Relaxed structures from a DFT study of a free-standing (101) film of 8 cation layers cut from polar orthorhombic (Pca21) HfO2; polar axis c, with 1 HCl taken up on each face per 36 Å² cell

They can include metastable forms, forms that only their symmetry keeps from distorting, and reference structures, such as a clean host or a free molecule. Many lattices were held, and may come from another functional. Learned potentials proposed many of the starting structures, and made any amorphous part.

A film (2 Cl, 2 H, 16 Hf and 32 O atoms), relaxed in r2SCAN+rVV10:
52
Lattice="5.0147 0 0 0 7.2581 0 0 0 31.1" pbc="T T F"
Cl 0.321 0.548 6.986
H 4.341 2.569 7.971
O 4.517 3.062 8.783
O 2.443 5.657 8.991
Hf 1.336 0.145 9.141
O 2.144 2.123 9.155
Hf 1.194 4.068 9.404
O 0.061 5.827 9.519
Hf 3.607 2.154 10.631
O 0.213 0.953 10.658
O 2.635 0.192 10.844
O 2.497 3.964 10.925
Hf 3.664 5.654 10.922
O 4.999 3.812 11.171
O 2.696 2.084 12.509
O 4.705 6.373 12.521
Hf 1.316 0.336 12.565
O 2.303 5.611 12.722
Hf 1.356 3.709 12.84
O 0.262 1.979 13.273
O 2.337 0.281 14.335
O 0.244 4.492 14.359
Hf 3.65 5.733 14.389
O 2.644 3.68 14.535
Hf 3.694 1.845 14.615
O 4.749 0.07 15.115
O 2.611 5.676 16.133
O 4.763 2.564 16.193
Hf 1.325 3.851 16.255
O 2.365 1.792 16.363
Hf 1.297 7.254 16.471
O 0.247 5.46 16.979
O 2.493 3.788 17.888
Hf 3.676 1.959 18.037
O 0.289 0.693 18.102
O 2.711 7.198 18.222
Hf 3.74 5.358 18.35
O 4.834 3.523 18.719
O 2.59 1.999 19.816
Hf 1.401 0.046 19.931
O 2.248 5.278 19.963
O 4.756 5.991 20.054
Hf 1.182 3.488 20.254
O 0.239 1.49 20.744
O 2.663 0.088 21.559
O 4.746 3.762 21.553
Hf 3.53 5.368 21.738
Hf 3.617 1.983 21.833
O 2.356 3.602 21.979
O 4.427 5.954 23.325
H 4.448 6.711 23.922
Cl 4.185 1.721 24.114

A film (2 Cl, 2 H, 16 Hf and 32 O atoms), relaxed in r2SCAN+rVV10:
52
Lattice="5.0147 0 0 0 7.2581 0 0 0 31.4" pbc="T T F"
Cl 0.299 0.536 7.017
H 4.323 2.55 8.002
O 4.494 3.047 8.812
O 2.42 5.642 9.02
Hf 1.314 0.129 9.171
O 2.121 2.107 9.185
Hf 1.172 4.053 9.433
O 0.038 5.811 9.549
O 0.19 0.937 10.688
Hf 3.585 2.139 10.661
O 2.612 0.176 10.874
O 2.474 3.95 10.954
Hf 3.642 5.639 10.953
O 4.976 3.797 11.201
O 2.673 2.068 12.539
Hf 1.295 0.32 12.596
O 4.683 6.356 12.552
O 2.281 5.595 12.754
Hf 1.334 3.692 12.87
O 0.24 1.962 13.303
O 2.316 0.266 14.366
O 0.221 4.473 14.389
Hf 3.628 5.716 14.419
Hf 3.675 1.828 14.647
O 2.622 3.662 14.565
O 4.728 0.052 15.145
O 4.743 2.545 16.225
O 2.588 5.66 16.162
Hf 1.305 3.832 16.283
O 2.342 1.774 16.396
Hf 1.274 7.237 16.505
O 0.225 5.441 17.008
O 2.473 3.774 17.917
O 0.26 0.669 18.138
Hf 3.649 1.941 18.072
O 2.683 7.175 18.253
Hf 3.722 5.344 18.379
O 4.811 3.506 18.752
O 2.561 1.97 19.841
Hf 1.381 0.037 19.969
O 2.229 5.252 19.995
O 4.729 5.977 20.094
Hf 1.153 3.452 20.285
O 0.235 1.479 20.794
O 2.656 0.043 21.595
O 4.718 3.769 21.58
Hf 3.474 5.334 21.748
Hf 3.601 1.969 21.909
O 2.322 3.622 22.012
O 4.024 1.707 23.738
Cl 4.539 5.894 23.808
H 4.181 1.016 24.383

A film (2 Cl, 2 H, 16 Hf and 32 O atoms), relaxed in r2SCAN+rVV10:
52
Lattice="5.0147 0 0 0 7.2581 0 0 0 31.2" pbc="T T F"
Cl 0.333 0.533 6.985
H 4.349 2.562 7.968
O 4.528 3.051 8.78
O 2.454 5.643 8.992
Hf 1.349 0.134 9.141
O 2.156 2.113 9.149
Hf 1.204 4.056 9.403
O 0.073 5.82 9.522
Hf 3.618 2.14 10.628
O 0.232 0.95 10.661
O 2.65 0.183 10.837
O 2.507 3.947 10.925
Hf 3.673 5.642 10.922
O 5.007 3.803 11.17
O 2.711 2.06 12.511
O 4.711 6.374 12.522
Hf 1.33 0.328 12.567
O 2.315 5.606 12.711
Hf 1.372 3.694 12.833
O 0.281 1.973 13.292
O 0.271 4.504 14.347
O 2.334 0.251 14.351
Hf 3.664 5.723 14.381
O 2.667 3.678 14.509
Hf 3.7 1.831 14.634
O 4.742 0.069 15.134
O 4.727 2.626 16.209
Hf 1.34 3.826 16.225
O 2.654 5.625 16.153
O 2.355 1.797 16.344
Hf 1.315 7.236 16.48
O 0.279 5.442 16.988
O 2.401 3.732 17.938
O 0.293 0.759 18.072
Hf 3.654 1.962 18.083
O 2.671 7.174 18.168
Hf 3.686 5.322 18.268
O 4.734 3.556 18.878
O 2.59 1.829 19.827
Hf 1.364 0.046 19.897
O 2.259 5.308 19.941
O 4.648 6.155 19.901
Hf 1.267 3.465 20.317
O 0.243 1.617 20.808
Hf 3.666 5.382 21.586
O 0.283 4.328 21.744
O 2.404 7.24 21.659
O 2.804 3.469 21.767
Hf 3.645 1.581 21.974
O 4.546 6.892 22.701
H 0.38 6.845 23.151
Cl 4.12 2.194 24.215

A film (2 Cl, 2 H, 16 Hf and 32 O atoms), relaxed in r2SCAN+rVV10:
52
Lattice="5.0147 0 0 0 7.2581 0 0 0 31" pbc="T T F"
Cl 0.858 0.919 6.977
H 4.455 2.51 8.19
O 4.512 3.119 8.941
O 2.5 5.772 9.012
Hf 1.272 0.18 9.237
O 0.083 5.751 9.247
Hf 1.301 4.135 9.487
O 2.044 2.154 9.658
O 4.525 0.658 10.231
Hf 3.771 5.933 10.742
Hf 3.744 2.383 10.881
O 2.535 4.255 11.15
O 0.031 4.051 11.156
O 2.061 7.111 11.157
O 2.52 2.096 12.577
O 4.507 6.464 12.598
O 0.009 1.949 12.703
Hf 1.266 3.79 12.878
Hf 1.271 0.287 12.975
O 1.962 5.603 13.486
O 4.46 4.096 13.908
Hf 3.78 2.143 14.399
Hf 3.788 5.907 14.538
O 2.528 0.474 14.686
O 0.016 0.356 14.804
O 1.959 3.205 14.77
O 4.476 2.71 16.224
O 2.539 5.563 16.216
O 0.021 5.445 16.322
Hf 1.28 0.004 16.468
Hf 1.281 3.79 16.595
O 1.944 1.825 17.084
O 4.456 0.298 17.523
Hf 3.779 2.131 18.091
Hf 3.789 5.652 18.084
O 2.545 3.949 18.294
O 0.016 3.851 18.417
O 1.964 6.717 18.39
O 4.99 1.645 19.805
O 2.493 1.759 19.805
O 4.45 6.092 19.997
Hf 1.262 3.434 20.072
Hf 1.277 7.225 20.261
O 1.842 5.3 20.561
O 4.788 3.69 21.378
Hf 3.721 1.823 21.478
O 2.761 0.032 21.727
Hf 3.484 5.216 21.719
O 2.437 3.312 21.893
O 0.332 0.719 22.14
H 0.736 0.464 22.974
Cl 4.033 5.512 24.023
